Relaxed structures: Pnma GeSe(100) on P-3m1 TiS2(0001)

4 cells of GeSe(100) on 7 of TiS2(0001), with [021] along [5-4-10]; the film is strained by +3.3% and −1.2% in the plane and −0.1% along its normal. The learned potential PET-MAD placed the film on the substrate, for up to three pairs of terminations. DFT then relaxed up to 6 Å on each side of the interface, with the rest of the substrate held and the rest of the film rigid, and the same atoms of each slab alone.

The interface (40 Ge, 56 S, 40 Se and 28 Ti atoms), relaxed in r2SCAN+rVV10:
164
Lattice="-1.7061 8.8651 0 -6.8243 -5.9101 0 0 0 61.44" pbc="T T F"
S -6.826 -1.976 6.944
S -3.414 -1.976 6.944
S -5.12 0.979 6.944
S -1.708 0.979 6.944
S -6.826 3.934 6.944
S -3.414 3.934 6.944
S -1.708 6.889 6.944
Ti -5.123 -2.968 8.355
Ti -6.829 -0.013 8.355
Ti -3.417 -0.013 8.355
Ti -5.123 2.942 8.355
Ti -1.711 2.942 8.355
Ti -3.417 5.897 8.355
Ti -1.711 8.852 8.355
S -6.826 -3.945 9.759
S -5.12 -0.99 9.759
S -1.708 -0.99 9.759
S -6.826 1.965 9.759
S -3.414 1.965 9.759
S -5.12 4.92 9.759
S -1.708 4.92 9.759
S -6.824 -1.97 12.669
S -3.412 -1.97 12.669
S -5.118 0.985 12.669
S -1.706 0.985 12.669
S -6.824 3.94 12.669
S -3.412 3.94 12.669
S -1.706 6.895 12.669
Ti -5.118 -2.955 14.076
Ti -6.824 0 14.076
Ti -3.412 0 14.076
Ti 0 0 14.076
Ti -5.118 2.955 14.076
Ti -1.706 2.955 14.076
Ti -3.412 5.91 14.076
S -6.824 -3.94 15.482
S -5.118 -0.985 15.482
S -1.706 -0.985 15.482
S -6.824 1.97 15.482
S -3.412 1.97 15.482
S -5.118 4.925 15.482
S -1.706 4.925 15.482
S -6.824 -1.97 18.393
S -3.412 -1.97 18.393
S -5.118 0.985 18.393
S -1.706 0.985 18.393
S -6.824 3.94 18.393
S -3.412 3.94 18.393
S -1.706 6.895 18.393
Ti -5.118 -2.955 19.8
Ti -6.824 0 19.8
Ti -3.412 0 19.8
Ti 0 0 19.8
Ti -5.118 2.955 19.8
Ti -1.706 2.955 19.8
Ti -3.412 5.91 19.8
S -6.824 -3.94 21.206
S -5.118 -0.985 21.206
S -1.706 -0.985 21.206
S -6.824 1.97 21.206
S -3.412 1.97 21.206
S -5.118 4.925 21.206
S -1.706 4.925 21.206
S -6.823 -1.97 24.114
S -3.413 -1.975 24.109
S -5.124 0.976 24.11
S -1.708 0.979 24.108
S -6.827 3.936 24.111
S -3.41 3.939 24.105
S -1.707 6.889 24.113
Ti -5.107 -2.962 25.51
Ti -6.818 -0.011 25.515
Ti -3.41 -0.001 25.501
Ti -5.109 2.954 25.499
Ti -1.703 2.951 25.503
Ti -3.41 5.907 25.505
Ti -1.705 8.856 25.505
S -6.821 -3.942 26.916
S -5.114 -0.995 26.931
S -1.707 -0.996 26.927
S -6.825 1.971 26.919
S -3.412 1.962 26.915
S -5.111 4.911 26.923
S -1.7 4.915 26.929
Ge -7.156 -2.768 29.893
Ge -3.751 0.174 29.899
Ge -6.317 3.123 29.887
Ge -2.887 6.101 29.904
Se -3.755 -2.41 30.098
Se -6.321 0.539 30.111
Se -0.349 0.552 30.101
Se -2.901 3.511 30.084
Se -6.732 -2.394 32.379
Se -3.319 0.561 32.379
Se -5.877 3.515 32.373
Se -2.467 6.472 32.385
Ge -4.171 -2.777 32.571
Ge -6.728 0.186 32.584
Ge -0.756 0.188 32.575
Ge -3.318 3.138 32.559
Ge -4.698 -0.597 35.343
Ge -7.257 2.358 35.343
Ge -1.286 2.358 35.343
Ge -3.845 5.313 35.343
Se -5.554 -3.934 35.602
Se -2.142 -0.979 35.602
Se -4.701 1.976 35.602
Se -1.289 4.931 35.602
Se -5.128 -0.981 37.828
Se -7.688 1.975 37.828
Se -1.716 1.975 37.828
Se -4.275 4.929 37.828
Ge -5.123 -3.553 38.088
Ge -7.682 -0.598 38.088
Ge -1.711 -0.598 38.088
Ge -4.27 2.357 38.088
Ge -7.184 -2.772 40.788
Ge -3.772 0.183 40.788
Ge -6.331 3.138 40.788
Ge -2.918 6.093 40.788
Se -3.769 -2.389 41.045
Se -6.328 0.566 41.045
Se -0.357 0.566 41.045
Se -2.916 3.521 41.045
Se -6.749 -2.394 43.272
Se -3.337 0.561 43.272
Se -5.896 3.516 43.272
Se -2.484 6.471 43.272
Ge -4.194 -2.776 43.53
Ge -6.753 0.179 43.53
Ge -0.782 0.179 43.53
Ge -3.341 3.134 43.53
Ge -4.698 -0.597 46.233
Ge -7.257 2.358 46.233
Ge -1.286 2.358 46.233
Ge -3.845 5.313 46.233
Se -5.554 -3.934 46.493
Se -2.142 -0.979 46.493
Se -4.701 1.976 46.493
Se -1.289 4.931 46.493
Se -5.128 -0.981 48.718
Se -7.688 1.975 48.718
Se -1.716 1.975 48.718
Se -4.275 4.929 48.718
Ge -5.123 -3.553 48.979
Ge -7.682 -0.598 48.979
Ge -1.711 -0.598 48.979
Ge -4.27 2.357 48.979
Ge -7.196 -2.784 51.808
Ge -3.784 0.171 51.808
Ge -6.343 3.126 51.808
Ge -2.931 6.081 51.808
Se -3.784 -2.415 52.006
Se -6.343 0.54 52.006
Se -0.372 0.54 52.006
Se -2.931 3.495 52.006
Se -6.762 -2.412 54.274
Se -3.349 0.543 54.274
Se -5.909 3.498 54.274
Se -2.496 6.453 54.274
Ge -4.197 -2.773 54.466
Ge -6.756 0.182 54.466
Ge -0.785 0.182 54.466
Ge -3.344 3.137 54.466

The strained slab of Pnma GeSe(100) alone (40 Ge and 40 Se atoms), relaxed in r2SCAN+rVV10:
80
Lattice="-1.7061 8.8651 0 -6.8243 -5.9101 0 0 0 38.4" pbc="T T F"
Ge -7.105 -2.756 6.931
Ge -3.692 0.199 6.931
Ge -6.251 3.153 6.93
Ge -2.839 6.109 6.931
Se -3.697 -2.384 7.111
Se -6.256 0.57 7.111
Se -0.284 0.571 7.113
Se -2.844 3.526 7.113
Se -6.688 -2.391 9.389
Se -3.275 0.565 9.389
Se -5.834 3.52 9.388
Se -2.422 6.475 9.389
Ge -4.125 -2.763 9.588
Ge -6.683 0.192 9.588
Ge -0.712 0.193 9.589
Ge -3.271 3.148 9.589
Ge -4.605 -0.627 12.385
Ge -7.164 2.328 12.385
Ge -1.193 2.328 12.385
Ge -3.752 5.283 12.385
Se -5.461 -3.964 12.644
Se -2.049 -1.009 12.644
Se -4.608 1.946 12.644
Se -1.196 4.901 12.644
Se -5.035 -1.011 14.87
Se -7.594 1.944 14.87
Se -1.623 1.944 14.87
Se -4.182 4.899 14.87
Ge -5.03 -3.583 15.13
Ge -7.589 -0.628 15.13
Ge -1.618 -0.628 15.13
Ge -4.177 2.327 15.13
Ge -7.09 -2.802 17.831
Ge -3.678 0.153 17.831
Ge -6.237 3.108 17.831
Ge -2.825 6.063 17.831
Se -3.676 -2.419 18.087
Se -6.235 0.536 18.087
Se -0.264 0.536 18.087
Se -2.823 3.491 18.087
Se -6.656 -2.424 20.314
Se -3.244 0.531 20.314
Se -5.803 3.486 20.314
Se -2.391 6.441 20.314
Ge -4.101 -2.806 20.572
Ge -6.66 0.149 20.572
Ge -0.689 0.149 20.572
Ge -3.248 3.104 20.572
Ge -4.605 -0.627 23.276
Ge -7.164 2.328 23.276
Ge -1.193 2.328 23.276
Ge -3.752 5.283 23.276
Se -5.461 -3.964 23.535
Se -2.049 -1.009 23.535
Se -4.608 1.946 23.535
Se -1.196 4.901 23.535
Se -5.035 -1.011 25.76
Se -7.594 1.944 25.76
Se -1.623 1.944 25.76
Se -4.182 4.899 25.76
Ge -5.03 -3.583 26.021
Ge -7.589 -0.628 26.021
Ge -1.618 -0.628 26.021
Ge -4.177 2.327 26.021
Ge -7.103 -2.814 28.85
Ge -3.69 0.141 28.85
Ge -6.25 3.096 28.85
Ge -2.837 6.051 28.85
Se -3.691 -2.445 29.048
Se -6.25 0.51 29.048
Se -0.279 0.51 29.048
Se -2.838 3.465 29.048
Se -6.668 -2.442 31.316
Se -3.256 0.513 31.316
Se -5.815 3.467 31.316
Se -2.403 6.423 31.316
Ge -4.104 -2.804 31.508
Ge -6.663 0.151 31.508
Ge -0.691 0.151 31.508
Ge -3.25 3.106 31.508
